Relaxed structures from a DFT study of Ta at the Σ11 (113)[1-10] symmetric tilt grain boundary in fcc Ir

They can include metastable forms and reference structures, such as a clean host or a free molecule. Learned potentials proposed many of the starting structures, and made any amorphous part.

A bicrystal and its third vector (Ir153Ta), relaxed in r2SCAN:
154
Lattice="9.5158 -4.5086 0.0001 0 9.0173 -0.0001 0.0003 -0.0003 25.7808" pbc="T T T"
Ir 7.478 -2.272 0
Ir 0.679 2.235 0
Ir 3.399 2.235 0
Ir 6.119 2.235 0
Ir 8.837 2.236 0
Ir 2.04 6.745 0
Ir 4.759 6.745 0
Ir 2.04 0.206 1.29
Ir 4.759 0.206 1.29
Ir 7.479 0.207 1.291
Ir 0.682 4.715 1.289
Ir 3.399 4.717 1.291
Ir 6.117 4.715 1.289
Ir 8.836 4.716 1.291
Ir 6.119 -1.836 2.34
Ir 8.838 -1.834 2.342
Ir 2.04 2.675 2.339
Ir 4.759 2.675 2.34
Ir 7.476 2.675 2.342
Ir 0.68 7.181 2.339
Ir 3.4 7.182 2.342
Ir 0.681 0.624 3.554
Ir 3.399 0.623 3.553
Ir 6.118 0.624 3.554
Ir 8.833 0.624 3.557
Ir 2.04 5.132 3.558
Ir 4.758 5.132 3.558
Ir 7.482 5.133 3.557
Ir 4.758 -1.435 4.696
Ir 7.478 -1.436 4.693
Ir 0.682 3.074 4.695
Ir 3.4 3.072 4.697
Ir 6.117 3.074 4.695
Ir 8.837 3.073 4.693
Ir 2.041 7.582 4.696
Ir 8.837 -3.481 5.863
Ir 2.042 1.028 5.862
Ir 4.757 1.028 5.862
Ir 7.478 1.028 5.863
Ir 0.681 5.537 5.863
Ir 3.4 5.535 5.865
Ir 6.118 5.537 5.863
Ir 3.399 -1.024 7.022
Ir 6.117 -1.022 7.013
Ir 8.836 -1.02 7.018
Ir 2.038 3.484 7.019
Ir 4.761 3.484 7.019
Ir 7.479 3.489 7.018
Ir 0.681 7.995 7.013
Ir 7.478 -3.072 8.188
Ir 0.665 1.44 8.159
Ir 3.4 1.443 8.188
Ir 6.134 1.44 8.159
Ir 8.837 1.437 8.188
Ir 2.038 5.948 8.188
Ir 4.761 5.948 8.188
Ir 2.042 -0.614 9.328
Ir 4.758 -0.614 9.328
Ir 7.477 -0.618 9.333
Ir 0.684 3.891 9.33
Ir 3.4 3.88 9.325
Ir 6.115 3.891 9.33
Ir 8.838 3.891 9.333
Ir 8.841 -2.663 10.545
Ir 6.135 -2.642 10.533
Ir 7.474 1.845 10.545
Ir 3.4 6.317 10.521
Ir 0.664 6.375 10.532
Ir 2.04 1.842 10.55
Ir 4.759 1.842 10.55
Ir 0.689 -0.191 11.597
Ir 3.4 -0.213 11.597
Ir 6.11 -0.191 11.597
Ir 8.842 -0.199 11.597
Ir 2.057 4.306 11.595
Ir 4.742 4.306 11.595
Ir 7.473 4.31 11.597
Ir 4.76 -2.238 12.89
Ir 7.445 -2.232 12.89
Ta 3.4 2.233 12.89
Ir 0.666 2.291 12.89
Ir 6.133 2.291 12.89
Ir 8.87 2.277 12.89
Ir 2.039 6.779 12.89
Ir 0.69 -0.191 14.183
Ir 3.4 -0.213 14.183
Ir 6.11 -0.191 14.183
Ir 8.843 -0.2 14.183
Ir 2.057 4.305 14.185
Ir 4.743 4.305 14.185
Ir 7.473 4.309 14.183
Ir 8.841 -2.664 15.235
Ir 6.135 -2.643 15.248
Ir 2.04 1.842 15.23
Ir 4.76 1.842 15.23
Ir 7.475 1.845 15.235
Ir 0.664 6.375 15.247
Ir 3.4 6.317 15.259
Ir 7.477 -0.618 16.447
Ir 0.684 3.891 16.45
Ir 6.116 3.891 16.45
Ir 8.839 3.891 16.447
Ir 2.042 -0.615 16.452
Ir 4.758 -0.614 16.452
Ir 3.4 3.88 16.455
Ir 7.479 -3.073 17.592
Ir 0.665 1.439 17.621
Ir 3.4 1.443 17.592
Ir 6.134 1.439 17.621
Ir 8.837 1.436 17.592
Ir 2.038 5.948 17.592
Ir 4.762 5.948 17.592
Ir 3.4 -1.024 18.758
Ir 6.118 -1.023 18.767
Ir 8.836 -1.02 18.762
Ir 2.039 3.484 18.761
Ir 4.761 3.484 18.761
Ir 7.48 3.488 18.762
Ir 0.682 7.995 18.767
Ir 8.838 -3.481 19.917
Ir 2.042 1.027 19.918
Ir 4.758 1.027 19.918
Ir 7.478 1.028 19.917
Ir 0.682 5.536 19.917
Ir 3.4 5.534 19.915
Ir 6.118 5.536 19.917
Ir 4.759 -1.436 21.084
Ir 7.478 -1.437 21.087
Ir 0.682 3.074 21.085
Ir 3.4 3.071 21.083
Ir 6.118 3.074 21.085
Ir 8.838 3.072 21.087
Ir 2.041 7.582 21.084
Ir 0.681 0.623 22.226
Ir 3.4 0.622 22.227
Ir 6.119 0.623 22.226
Ir 8.833 0.624 22.223
Ir 2.041 5.131 22.222
Ir 4.759 5.131 22.222
Ir 7.482 5.132 22.223
Ir 6.119 -1.836 23.441
Ir 8.839 -1.834 23.438
Ir 2.041 2.674 23.441
Ir 4.759 2.674 23.441
Ir 7.477 2.675 23.438
Ir 0.681 7.181 23.44
Ir 3.4 7.182 23.438
Ir 2.04 0.205 24.49
Ir 4.76 0.205 24.49
Ir 7.479 0.206 24.489
Ir 0.682 4.714 24.49
Ir 3.4 4.717 24.489
Ir 6.117 4.714 24.491
Ir 8.837 4.715 24.489

A bicrystal and its third vector (Ir65Ta), relaxed in r2SCAN:
66
Lattice="4.0782 -4.5086 0 4.0782 4.5086 -0.0001 -0.0003 -0.0001 25.8093" pbc="T T T"
Ir 4.761 -2.278 0
Ir 3.399 2.232 0
Ir 6.117 2.231 0
Ir 2.039 0.203 1.29
Ir 4.76 0.203 1.29
Ir 7.478 0.205 1.293
Ir 3.4 -1.834 2.343
Ir 6.119 -1.837 2.343
Ir 4.759 2.672 2.343
Ir 0.677 0.619 3.559
Ir 3.4 0.621 3.554
Ir 6.123 0.619 3.559
Ir 2.042 -1.437 4.697
Ir 4.759 -1.437 4.697
Ir 3.4 3.068 4.692
Ir 3.4 -3.483 5.867
Ir 2.044 1.025 5.862
Ir 4.756 1.025 5.862
Ir 3.4 -1.019 7.023
Ir 6.12 -1.025 7.016
Ir 4.759 3.484 7.016
Ir 4.745 -3.074 8.167
Ir 3.4 1.44 8.19
Ir 6.134 1.434 8.167
Ir 2.047 -0.612 9.34
Ir 4.754 -0.612 9.34
Ir 7.478 -0.625 9.338
Ir 3.4 -2.692 10.525
Ir 2.054 1.87 10.539
Ir 4.746 1.87 10.539
Ir 0.67 -0.186 11.608
Ir 3.4 -0.213 11.609
Ir 6.13 -0.187 11.608
Ir 2.023 -2.225 12.905
Ir 4.776 -2.225 12.905
Ta 3.399 2.229 12.905
Ir 0.668 -0.187 14.202
Ir 3.399 -0.213 14.201
Ir 6.129 -0.187 14.202
Ir 3.398 -2.692 15.285
Ir 2.052 1.87 15.271
Ir 4.745 1.87 15.271
Ir 2.045 -0.612 16.47
Ir 4.752 -0.612 16.47
Ir 7.477 -0.626 16.472
Ir 4.743 -3.075 17.643
Ir 3.398 1.44 17.621
Ir 6.132 1.434 17.643
Ir 3.398 -1.02 18.787
Ir 6.118 -1.026 18.794
Ir 4.757 3.483 18.794
Ir 3.398 -3.483 19.943
Ir 2.042 1.025 19.948
Ir 4.755 1.025 19.948
Ir 2.04 -1.438 21.114
Ir 4.757 -1.438 21.114
Ir 3.398 3.067 21.118
Ir 0.676 0.619 22.251
Ir 3.398 0.62 22.257
Ir 6.121 0.619 22.251
Ir 3.398 -1.834 23.467
Ir 6.117 -1.837 23.467
Ir 4.758 2.672 23.467
Ir 2.038 0.203 24.52
Ir 4.759 0.203 24.52
Ir 7.477 0.205 24.517

A bicrystal and its third vector (Ir21Ta), relaxed in r2SCAN:
{"group": "C2", "cell": {"a": 2.719, "b": 9.017, "c": 25.916, "beta": 90.0}, "sites": [["Ir", "2b", 0, 0.498, 0.5], ["Ir", "4c", 0, 0.0463, 0.5906], ["Ir", "4c", 0.0001, 0.7724, 0.5497], ["Ir", "4c", 0.0001, 0.3189, 0.6372], ["Ir", "4c", 0.0001, 0.5904, 0.681], ["Ir", "4c", 0.0001, 0.8632, 0.7263], ["Ir", "4c", 0.0002, 0.2285, 0.9482], ["Ir", "4c", 0.0002, 0.1361, 0.7708], ["Ir", "4c", 0.0002, 0.6818, 0.8611], ["Ir", "4c", 0.0002, 0.9562, 0.9068], ["Ir", "4c", 0.0002, 0.4086, 0.8147], ["Ta", "2a", 0, 0.4968, 0]]}
